Relaxed structures: C2/m AlWO4(20-1) on Imma MgB7(011)

1 cell of AlWO4(20-1) on 1 of MgB7(011), with [010] along [100]; the film is strained by +4.7% and +4.3% in the plane and −2.1% along its normal. The learned potential PET-MAD placed the film on the substrate, for up to three pairs of terminations. DFT then relaxed up to 6 Å on each side of the interface, with the rest of the substrate held and the rest of the film rigid, and the same atoms of each slab alone.

The interface (14 Al, 84 B, 12 Mg, 56 O and 14 W atoms), relaxed in r2SCAN+rVV10:
180
Lattice="5.9545 0 0 2.9772 6.5951 0 0 0 56" pbc="T T F"
B 1.6 0.401 7.53
B 4.358 0.41 7.531
B 2.128 2.179 7.485
B 3.829 2.177 7.48
Mg 3 4.418 7.628
B 5.952 5.987 7.77
B 5.955 0.289 8.061
B 2.978 1.001 8.405
B 5.045 2.989 8.457
B 6.865 2.99 8.455
B 5.956 4.529 8.695
B 5.954 1.719 9.278
B 4.506 4.096 9.738
B 7.406 4.094 9.735
Mg 4.441 6.507 9.828
Mg 7.466 6.505 9.827
B 2.978 4.867 9.871
B 1.466 2.366 10.123
B 4.488 2.367 10.125
B 2.978 1.473 10.17
B 5.956 4.807 10.544
B 5.955 1.979 11.119
B 5.037 3.521 11.391
B 6.875 3.521 11.389
B 5.954 6.387 11.431
B 2.977 5.556 11.472
B 5.955 0.638 12.206
B 4.448 6.164 12.327
B 7.461 6.164 12.327
Mg 2.977 1.877 12.381
B 2.05 4.406 12.477
B 3.904 4.406 12.477
B 0.927 0.485 13.748
B 5.027 0.485 13.748
Mg 5.955 3.014 13.844
B 4.448 5.321 13.898
B 7.461 5.321 13.898
B 2.977 4.253 14.019
B 5.954 5.15 14.756
B 2.977 5.938 14.768
B 2.05 1.345 14.855
B 3.904 1.345 14.855
B 2.977 2.877 15.088
B 2.977 0.075 15.709
B 1.506 2.495 16.094
B 4.448 2.495 16.094
B 5.955 3.369 16.139
Mg 4.466 4.928 16.308
Mg 7.443 4.928 16.308
B 1.506 0.765 16.522
B 4.448 0.765 16.522
B 2.977 6.487 16.476
B 2.977 3.185 16.906
B 2.977 0.383 17.527
B 2.05 1.915 17.761
B 3.904 1.915 17.761
B 5.955 3.917 17.848
B 2.977 4.706 17.86
B 5.955 5.603 18.596
B 4.483 4.534 18.718
B 7.426 4.534 18.718
Mg 5.955 0.247 18.771
B 5.027 2.775 18.868
B 6.881 2.775 18.868
B 5.028 5.45 20.138
B 6.881 5.45 20.138
Mg 2.977 1.383 20.235
B 4.484 3.691 20.288
B 7.426 3.691 20.288
B 5.955 2.623 20.41
B 5.956 4.267 21.135
B 2.968 3.515 21.197
B 3.911 6.337 21.219
B 8.008 6.333 21.215
B 5.964 1.271 21.435
B 2.977 5.064 22.089
B 4.483 0.918 22.433
B 1.481 0.92 22.453
B 2.975 1.788 22.554
B 5.95 5.076 22.699
Mg 4.48 3.36 22.791
Mg 7.457 3.396 22.888
B 4.425 5.792 22.89
B 7.475 5.793 22.874
B 5.962 1.579 23.229
B 2.956 5.4 23.919
B 5.063 0.348 24.008
B 0.885 0.349 24.06
B 2.965 2.259 24.459
B 5.944 2.907 24.538
B 2.959 3.99 25.024
B 4.255 1.223 25.156
B 4.369 3.072 25.171
B 1.66 1.234 25.307
B 1.545 3.06 25.27
Mg 5.27 5.233 25.464
O 4.367 0.599 26.427
O 1.64 0.543 26.6
O 5.95 4.973 27.475
Al 7.465 3.705 27.647
O 2.98 5.068 27.726
O 5.907 2.391 27.815
W 5.79 0.447 27.899
O 3.083 2.444 27.881
W 3.181 0.555 27.981
Al 4.492 3.766 27.977
O 1.496 0.391 29.134
O 4.508 0.4 29.408
O 7.448 3.776 29.559
O 4.5 3.807 29.795
Al 1.505 0.507 30.972
O 2.964 1.816 31.047
O 6.013 1.818 31.066
W 2.854 3.821 31.055
W 6.119 3.819 31.059
O 2.98 5.694 31.08
O 5.999 5.703 31.072
Al 4.491 0.624 31.217
O 4.486 3.736 32.318
O 7.465 3.776 32.53
O 1.511 0.428 32.805
O 4.487 0.468 33.015
Al 4.489 3.711 34.16
W 2.863 0.444 34.27
W 6.113 0.445 34.271
O 2.967 2.389 34.267
O 6.009 2.389 34.265
O 3.032 5.103 34.273
O 5.946 5.1 34.277
Al 7.466 3.768 34.383
O 4.486 0.434 35.526
O 1.511 0.475 35.738
O 4.488 3.722 36.013
O 7.464 3.762 36.223
Al 4.489 0.41 37.368
O 3.032 1.801 37.481
O 5.946 1.799 37.485
W 3.136 3.739 37.479
W 5.84 3.738 37.478
O 3.032 5.683 37.473
O 5.945 5.683 37.475
Al 1.512 0.467 37.59
O 7.463 3.728 38.734
O 4.488 3.768 38.946
O 4.488 0.42 39.221
O 1.51 0.461 39.431
Al 7.466 3.704 40.576
W 3.136 0.437 40.687
W 5.84 0.436 40.686
O 3.032 2.382 40.681
O 5.945 2.382 40.683
O 2.969 5.093 40.693
O 6.01 5.095 40.688
Al 4.489 3.761 40.798
O 1.509 0.427 41.942
O 4.488 0.467 42.153
O 7.465 3.714 42.429
O 4.487 3.754 42.639
Al 1.507 0.502 43.824
O 2.947 1.792 43.937
O 6.026 1.791 43.934
W 2.861 3.805 43.874
W 6.115 3.806 43.875
O 2.966 5.695 43.921
O 6.011 5.694 43.919
Al 4.487 0.605 44.019
O 4.489 3.709 45.137
O 7.463 3.771 45.339
O 1.511 0.381 45.779
O 4.484 0.425 45.888
Al 4.489 3.524 46.914
Al 7.467 3.55 47.091
W 0.119 0.264 47.215
W 2.908 0.26 47.217
O 2.995 2.429 47.263
O 5.982 2.425 47.262
O 3.053 4.933 47.263
O 5.922 4.929 47.268
O 4.488 0.308 48.287
O 1.515 0.553 48.514

The strained slab of C2/m AlWO4(20-1) alone (14 Al, 56 O and 14 W atoms), relaxed in r2SCAN+rVV10:
84
Lattice="5.9545 0 0 2.9772 6.5951 0 0 0 35.84" pbc="T T F"
O 4.497 0.211 6.908
O 1.519 0.659 7.109
W 3.124 0.652 8.202
W 5.87 0.652 8.202
O 3.056 2.576 8.153
O 5.937 2.576 8.153
O 3.006 5.075 8.193
O 5.987 5.074 8.193
Al 7.474 3.95 8.317
Al 4.496 3.985 8.494
O 1.519 0.448 9.536
O 4.497 0.489 9.659
O 7.474 3.727 10.083
O 4.497 3.775 10.288
Al 1.519 0.295 11.371
O 2.99 1.801 11.495
O 6.003 1.801 11.495
W 2.876 3.686 11.53
W 6.117 3.687 11.531
O 2.967 5.688 11.488
O 6.026 5.688 11.488
Al 4.497 0.38 11.572
O 4.496 3.731 12.758
O 7.475 3.771 12.97
O 1.52 0.423 13.245
O 4.497 0.463 13.455
Al 4.498 3.706 14.6
W 2.873 0.439 14.71
W 6.123 0.44 14.711
O 2.977 2.384 14.707
O 6.019 2.384 14.705
O 3.042 5.097 14.713
O 5.955 5.095 14.717
Al 7.476 3.763 14.822
O 4.496 0.429 15.966
O 1.52 0.47 16.178
O 4.497 3.717 16.453
O 7.474 3.757 16.663
Al 4.498 0.405 17.808
O 3.042 1.796 17.921
O 5.955 1.794 17.925
W 3.146 3.733 17.919
W 5.85 3.732 17.918
O 3.041 5.678 17.913
O 5.954 5.678 17.915
Al 1.521 0.462 18.03
O 7.473 3.723 19.174
O 4.498 3.763 19.386
O 4.497 0.415 19.661
O 1.519 0.455 19.871
Al 7.475 3.699 21.016
W 3.146 0.432 21.127
W 5.85 0.431 21.126
O 3.041 2.377 21.121
O 5.954 2.377 21.123
O 2.978 5.088 21.133
O 6.019 5.09 21.128
Al 4.498 3.756 21.238
O 1.518 0.422 22.382
O 4.498 0.462 22.593
O 7.475 3.709 22.869
O 4.497 3.749 23.079
Al 1.517 0.497 24.264
W 2.871 3.8 24.314
W 6.125 3.801 24.315
O 2.957 1.787 24.377
O 6.035 1.786 24.374
O 2.976 5.69 24.361
O 6.021 5.689 24.359
Al 4.496 0.6 24.459
O 4.499 3.704 25.577
O 7.472 3.765 25.779
O 1.52 0.376 26.219
O 4.494 0.419 26.328
Al 4.498 3.519 27.354
Al 7.477 3.545 27.531
W 0.129 0.259 27.655
W 2.918 0.255 27.657
O 3.005 2.424 27.703
O 5.992 2.42 27.702
O 3.063 4.928 27.703
O 5.932 4.924 27.708
O 4.497 0.303 28.727
O 1.525 0.548 28.954
